Relaxed structures from a DFT study of an adlayer of acac on Ni/Si-terminated NiSi(010) (axes b < a < c)

They can include metastable forms and reference structures, such as a clean host or a free molecule. Learned potentials proposed many of the starting structures, and made any amorphous part.

A slab (C30H42Ni40O12Si40), relaxed in rev-vdW-DF2 with the first 32 atoms held:
164
Lattice="11.2008 0 0 -5.6004 10.3126 0 0 0 27.5" pbc="T T F"
Ni 1.742 0.04 6
Ni 7.342 0.04 6
Si -0.473 0.931 6
Si 5.128 0.931 6
Ni 1.058 2.618 6
Ni 6.659 2.618 6
Si 3.273 3.509 6
Si 8.873 3.509 6
Ni 1.742 5.196 6
Ni 7.343 5.196 6
Si -0.473 6.087 6
Si 5.128 6.087 6
Ni 1.058 7.774 6
Ni 6.659 7.774 6
Si -2.328 8.666 6
Si 3.273 8.666 6
Si 2.328 1.647 7.682
Si 7.928 1.647 7.682
Ni -1.058 2.538 7.682
Ni 4.542 2.538 7.682
Si 0.473 4.225 7.682
Si 6.073 4.225 7.682
Ni -1.742 5.117 7.682
Ni 3.858 5.117 7.682
Si -3.273 6.803 7.682
Si 2.328 6.803 7.682
Ni -1.058 7.695 7.682
Ni 4.542 7.695 7.682
Si 0.473 9.382 7.682
Si 6.073 9.382 7.682
Ni -1.742 10.273 7.682
Ni 3.858 10.273 7.682
Ni 1.754 0.036 9.326
Ni 7.351 0.039 9.329
Si 3.246 3.495 9.334
Si 8.833 3.502 9.326
Si 5.135 6.138 9.341
Si 5.1 0.89 9.389
Si 10.709 0.892 9.373
Ni 1.053 2.589 9.394
Ni 6.647 2.589 9.39
Ni 1.743 5.211 9.371
Ni 7.345 5.217 9.377
Si -0.474 6.138 9.352
Ni 1.061 7.816 9.375
Ni 6.667 7.817 9.371
Si -2.284 8.703 9.381
Si 3.304 8.698 9.367
Si 0.351 4.221 10.926
Si 5.965 4.219 10.938
Si 2.361 1.507 11.042
Ni -1.108 2.499 10.982
Ni 4.51 2.49 11.007
Ni -1.742 5.134 11.019
Ni 3.868 5.135 10.996
Si -3.199 6.858 10.986
Si 2.409 6.854 10.979
Si 7.941 1.522 11.054
Ni -1.081 7.723 11.114
Ni 4.525 7.734 11.092
Si -5.101 9.441 11.056
Si 0.498 9.445 11.06
Ni -1.688 10.224 11.24
Ni 3.897 10.232 11.182
Ni 1.7 5.229 12.336
Ni 1.099 2.697 12.377
Ni 6.684 2.696 12.406
Ni 7.298 5.242 12.362
Ni 1.053 7.772 12.425
Ni 6.662 7.793 12.445
Si 3.169 3.552 12.521
Si 8.757 3.555 12.548
Si -0.371 6.049 12.64
Si 5.229 6.087 12.603
Si -0.422 1.075 12.657
Si 3.108 8.648 12.729
Ni 1.663 0.121 12.769
Ni 7.237 0.135 12.774
Si 5.141 1.095 12.754
Si -2.473 8.625 12.774
H -0.353 3.516 13.757
H 0.022 8.989 13.781
H 5.58 9.045 13.76
H 5.296 3.647 13.87
O 4.532 5.931 14.205
O 10.042 1.21 14.289
C -1.342 3.542 14.281
C 4.282 3.631 14.316
O -0.921 5.835 14.3
O 4.421 1.288 14.392
O -2.227 8.228 14.438
O 3.339 8.271 14.402
C 3.881 4.932 14.734
O 1.715 0.088 14.823
O 7.337 0.098 14.807
C 9.65 2.267 14.923
C -1.474 4.834 14.922
C -0.077 8.975 14.878
C 5.5 8.965 14.855
C 4.041 2.373 14.996
H 2.339 6.262 15.274
C 4.285 8.511 15.301
C -1.296 8.553 15.336
H 1.915 4.531 15.498
C -4.724 9.749 15.52
C 0.919 9.761 15.526
C 2.721 5.277 15.574
H -3.024 6.039 15.662
H 2.09 2.273 15.811
C -2.394 5.203 16.009
H 7.875 2.174 16.069
C 8.97 2.042 16.209
C 3.138 2.239 16.159
H 8.166 4.379 16.322
H 6.016 5.113 16.346
O 5.841 2.609 16.389
O 0.187 3.852 16.414
H 9.144 1.01 16.523
H 3.313 1.27 16.633
H 3.008 5.325 16.639
C 3.886 8.25 16.713
H 2.895 7.789 16.759
H -2.696 7.919 16.83
C -1.745 8.46 16.754
H 3.29 3.056 16.874
H -1.823 5.571 16.885
H 9.319 2.753 16.964
H 0.455 6.265 17.023
C -4.736 9.939 17.009
C 0.965 9.908 17.009
H 4.638 7.614 17.206
H -1.906 9.475 17.151
H -0.05 0.17 17.294
H 1.722 0.221 17.331
H 5.679 0.165 17.322
H 7.441 0.17 17.32
H 3.839 9.186 17.29
C 5.935 4.725 17.366
H -0.991 7.995 17.403
C 5.785 3.335 17.451
H 0.937 8.943 17.539
H -4.744 8.975 17.536
C 0.325 4.254 17.627
C 0.423 5.621 17.909
O 6.52 6.885 17.986
H 0.509 2.199 18.178
C 6.256 5.714 18.355
H 4.889 1.745 18.57
C 0.368 3.161 18.682
C 5.559 2.594 18.758
H 6.508 2.171 19.13
C 0.51 6.342 19.149
O 0.65 7.585 19.136
H -0.574 3.116 19.252
H 1.179 3.309 19.407
H 5.127 3.214 19.549
C 6.36 5.416 19.841
H 6.972 4.528 20.05
H 5.364 5.241 20.278
H 6.804 6.29 20.331
C 0.422 5.661 20.506
H -0.437 4.979 20.577
H 1.329 5.072 20.711
H 0.335 6.442 21.27

A slab (C30H42Ni40O12Si40), relaxed in rev-vdW-DF2 with the first 32 atoms held:
164
Lattice="11.2008 0 0 -5.6004 10.3126 0 0 0 27.5" pbc="T T F"
Ni 1.742 0.04 6
Ni 7.342 0.04 6
Si -0.473 0.931 6
Si 5.128 0.931 6
Ni 1.058 2.618 6
Ni 6.659 2.618 6
Si 3.273 3.509 6
Si 8.873 3.509 6
Ni 1.742 5.196 6
Ni 7.343 5.196 6
Si -0.473 6.087 6
Si 5.128 6.087 6
Ni 1.058 7.774 6
Ni 6.659 7.774 6
Si -2.328 8.666 6
Si 3.273 8.666 6
Si 2.328 1.647 7.682
Si 7.928 1.647 7.682
Ni -1.058 2.538 7.682
Ni 4.542 2.538 7.682
Si 0.473 4.225 7.682
Si 6.073 4.225 7.682
Ni -1.742 5.117 7.682
Ni 3.858 5.117 7.682
Si -3.273 6.803 7.682
Si 2.328 6.803 7.682
Ni -1.058 7.695 7.682
Ni 4.542 7.695 7.682
Si 0.473 9.382 7.682
Si 6.073 9.382 7.682
Ni -1.742 10.273 7.682
Ni 3.858 10.273 7.682
Ni 1.751 0.03 9.322
Si 3.257 3.495 9.324
Si 8.809 3.5 9.317
Si 5.155 6.107 9.341
Si -0.478 6.155 9.341
Ni 7.351 0.062 9.358
Si 5.112 0.893 9.375
Si 10.704 0.892 9.372
Ni 1.057 2.591 9.391
Ni 6.633 2.599 9.352
Ni 1.75 5.213 9.357
Ni 7.329 5.208 9.417
Ni 1.065 7.822 9.378
Ni 6.661 7.808 9.363
Si -2.295 8.695 9.376
Si 3.298 8.702 9.366
Si 0.324 4.242 10.88
Si 2.361 1.504 11.021
Ni -1.129 2.514 10.955
Ni 4.534 2.485 11.002
Ni 3.905 5.104 10.984
Ni -1.761 5.161 10.998
Si 2.43 6.83 10.97
Si -3.249 6.881 11.026
Si 6.081 9.419 11.046
Si 7.888 1.612 11.123
Si 6.072 4.107 11.084
Ni -1.099 7.743 11.111
Ni 4.543 7.704 11.074
Si 0.503 9.451 11.067
Ni -1.678 10.241 11.212
Ni 3.864 10.251 11.162
Ni 1.043 2.696 12.301
Ni 1.664 5.225 12.314
Si 3.101 3.525 12.432
Ni 7.351 5.261 12.446
Ni 1.061 7.766 12.403
Ni 6.64 7.82 12.546
Si -0.45 1.077 12.624
Si 8.885 3.615 12.59
Si -0.405 6.077 12.596
Si 5.242 6.058 12.621
Ni 1.655 0.13 12.724
Si 5.191 1.096 12.736
Si 3.134 8.619 12.696
Ni 7.281 0.104 12.776
Ni 6.858 2.702 12.816
Si -2.462 8.655 12.777
H -0.257 3.507 13.649
H 0.089 9.066 13.748
H 5.554 9.17 13.653
H 5.116 3.575 13.778
C 4.107 3.563 14.226
O 4.45 5.853 14.178
O 4.342 1.231 14.33
O 10.088 1.22 14.277
O -0.846 5.861 14.296
C -1.148 3.561 14.381
O 3.413 8.193 14.352
O -2.16 8.284 14.44
C 3.686 4.875 14.596
C 5.597 8.877 14.715
O 1.733 0.086 14.76
O 6.823 2.64 14.822
C 0.034 8.936 14.839
O 1.914 10.273 14.845
C 3.836 2.308 14.856
H 2.013 6.144 14.887
C 9.889 2.268 15.013
C -1.085 4.83 15.051
H 1.715 4.393 15.217
H 7.127 5.166 15.225
C 4.423 8.34 15.191
C 2.438 5.216 15.304
C -1.183 8.532 15.309
C -4.637 9.641 15.427
C 1.112 9.568 15.52
H 1.968 2.145 15.863
C 6.568 3.251 15.931
C 3.045 2.187 16.099
C 6.75 4.617 16.101
C 9.571 1.999 16.418
H 2.567 5.418 16.393
H 9.175 0.981 16.493
C -1.163 5.149 16.492
H 3.289 1.252 16.61
H 5.782 1.395 16.598
C 4.164 7.912 16.589
H -2.066 5.757 16.678
H 3.241 7.336 16.673
C -1.572 8.39 16.739
H 8.854 2.724 16.819
H 3.205 3.046 16.765
H -0.288 5.768 16.761
H -2.505 7.825 16.822
C -4.59 9.692 16.92
C 6.117 2.332 17.049
H 5.013 7.334 16.971
C 1.315 9.44 17.004
H -0.705 2.068 17.058
H -1.18 4.276 17.142
H 4.064 8.787 17.249
H -1.738 9.388 17.177
H 1.836 0.002 17.269
C 6.637 5.415 17.284
O 7.135 6.569 17.288
H -0.786 7.903 17.329
H 1.426 8.384 17.302
H -4.511 8.683 17.344
H 2.201 10.002 17.315
H -5.506 10.152 17.317
H 1.083 3.961 17.463
H 5.306 2.754 17.65
H 0.451 9.831 17.556
H 6.947 2.102 17.736
O 1.767 6.28 18.069
H 4.894 4.65 18.365
C 1.279 4.051 18.533
O 0.47 1.872 18.636
C 5.928 4.98 18.557
C 1.661 5.349 18.934
H 6.456 4.156 19.059
C 0.969 2.865 19.245
H 5.904 5.843 19.233
C 1.957 5.726 20.376
H 2.138 6.807 20.42
C 1.199 2.704 20.738
H 2.853 5.204 20.747
H 1.088 1.643 20.991
H 2.191 3.056 21.052
H 1.128 5.469 21.05
H 0.452 3.275 21.31

A slab (C30H42Ni40O12Si40), relaxed in rev-vdW-DF2 with the first 32 atoms held:
164
Lattice="11.2008 0 0 -5.6004 10.3126 0 0 0 27.5" pbc="T T F"
Ni 1.742 0.04 6
Ni 7.342 0.04 6
Si -0.473 0.931 6
Si 5.128 0.931 6
Ni 1.058 2.618 6
Ni 6.659 2.618 6
Si 3.273 3.509 6
Si 8.873 3.509 6
Ni 1.742 5.196 6
Ni 7.343 5.196 6
Si -0.473 6.087 6
Si 5.128 6.087 6
Ni 1.058 7.774 6
Ni 6.659 7.774 6
Si -2.328 8.666 6
Si 3.273 8.666 6
Si 2.328 1.647 7.682
Si 7.928 1.647 7.682
Ni -1.058 2.538 7.682
Ni 4.542 2.538 7.682
Si 0.473 4.225 7.682
Si 6.073 4.225 7.682
Ni -1.742 5.117 7.682
Ni 3.858 5.117 7.682
Si -3.273 6.803 7.682
Si 2.328 6.803 7.682
Ni -1.058 7.695 7.682
Ni 4.542 7.695 7.682
Si 0.473 9.382 7.682
Si 6.073 9.382 7.682
Ni -1.742 10.273 7.682
Ni 3.858 10.273 7.682
Si 5.136 0.978 9.342
Ni 1.058 2.619 9.332
Si 5.152 6.066 9.334
Ni 1.038 7.784 9.336
Si -2.326 8.689 9.324
Si 3.25 8.702 9.322
Ni 1.744 0.081 9.364
Ni 7.34 0.088 9.399
Si -0.518 0.998 9.37
Ni 6.666 2.646 9.371
Si 3.299 3.479 9.363
Si 8.919 3.472 9.418
Ni 1.731 5.155 9.39
Ni 7.366 5.154 9.361
Si -0.48 6.046 9.358
Ni 6.656 7.791 9.375
Si -3.168 6.745 10.911
Si 2.43 6.804 10.899
Ni 9.441 0.02 11.038
Si 2.342 1.712 11.045
Si 0.421 4.097 11.044
Ni 3.883 5.05 11.006
Ni -1.034 7.674 10.991
Ni 4.531 7.752 10.989
Si 0.455 9.404 11.04
Si 6.052 9.464 10.99
Ni -1.711 10.311 10.989
Si 7.863 1.726 11.126
Si 6.114 4.208 11.119
Ni -1.764 5.042 11.141
Ni 4.519 2.554 11.179
Ni -1.203 2.552 11.367
Ni 1.772 5.218 12.343
Ni 6.66 7.76 12.304
Ni 1.101 7.722 12.435
Si -0.353 6.05 12.531
Si 5.089 6.128 12.475
Si -2.453 8.667 12.456
Ni 7.364 0.108 12.626
Ni 1.853 0.153 12.581
Si -0.297 0.845 12.572
Si 5.249 0.932 12.589
Si 3.149 8.651 12.581
Ni 1.11 2.673 12.695
Ni 7.278 5.386 12.729
Ni 6.69 2.748 12.796
Si 3.225 3.574 12.803
Si 8.764 3.745 13.057
H 6.374 7.934 13.914
H 0.65 8.153 13.954
O -2.13 8.233 14.137
O 4.962 10.244 14.053
O 4.712 0.336 14.153
O 4.96 5.924 14.179
C 7.073 6.994 14.152
O -0.62 5.98 14.255
O 3.411 8.228 14.322
O 3.751 3.396 14.411
H 8.813 1.589 14.484
C 1.27 7.293 14.481
C 6.278 5.888 14.609
C 1.647 0.237 14.674
C 7.032 0.162 14.663
O 1.087 2.608 14.707
H -0.729 1.95 14.783
O 6.468 2.495 14.792
O -2.128 4.067 14.844
C -2.97 7.498 14.818
C -5.237 9.897 14.842
C 0.049 10.114 14.924
C 0.427 6.302 15
C 2.479 7.743 15.087
C 1.378 1.563 15.334
C 9.517 1.85 15.283
H 2.1 9.857 15.266
H -3.2 10.026 15.28
C 6.867 1.458 15.382
H 3.726 1.336 15.743
C 3.678 3.456 15.741
C 9.284 3.196 15.813
H 6.098 4.169 15.842
H 3.591 5.527 15.819
H 5.186 8.098 15.773
H 0.652 4.422 15.898
C 6.509 5.176 15.89
H -0.638 8.333 15.886
H 9.56 1.048 16.02
C 5.617 9.071 16.033
H 7.573 5.105 16.108
C -0.366 9.363 16.13
C 0.577 5.475 16.211
C -2.779 7.438 16.28
C 3.959 2.163 16.413
C 3.579 4.63 16.431
H 5.026 2.138 16.618
H -1.923 6.817 16.57
C 2.693 7.859 16.558
H 4.845 9.599 16.622
H -1.241 9.833 16.604
H 6.004 5.728 16.704
H -2.601 8.445 16.676
H -4.717 8.933 16.682
C 1.178 1.579 16.832
H -0.335 5.571 16.823
H 1.446 5.725 16.815
H -3.642 7.024 16.796
H 2.959 8.899 16.8
C 7.036 1.447 16.892
H 3.523 7.242 16.946
H 0.445 9.317 16.863
H 0.125 1.345 17.043
H 1.791 7.604 17.12
H 7.952 0.914 17.184
H 1.363 2.582 17.235
C 9.369 3.343 17.193
H 7.078 2.467 17.286
H 1.784 0.824 17.35
H 6.218 0.912 17.391
H 3.454 2.054 17.368
H 9.474 2.357 17.649
C 3.823 4.853 17.847
O -1.864 5.567 18.128
C -1.943 4.334 18.236
O 4.242 5.969 18.216
H 2.701 3.227 18.822
C 3.613 3.827 18.948
H 4.47 3.137 19.005
C 9.06 3.741 19.628
H 8.163 3.103 19.663
H -1.284 3.105 19.901
H 3.56 4.376 19.895
H -2.239 4.551 20.359
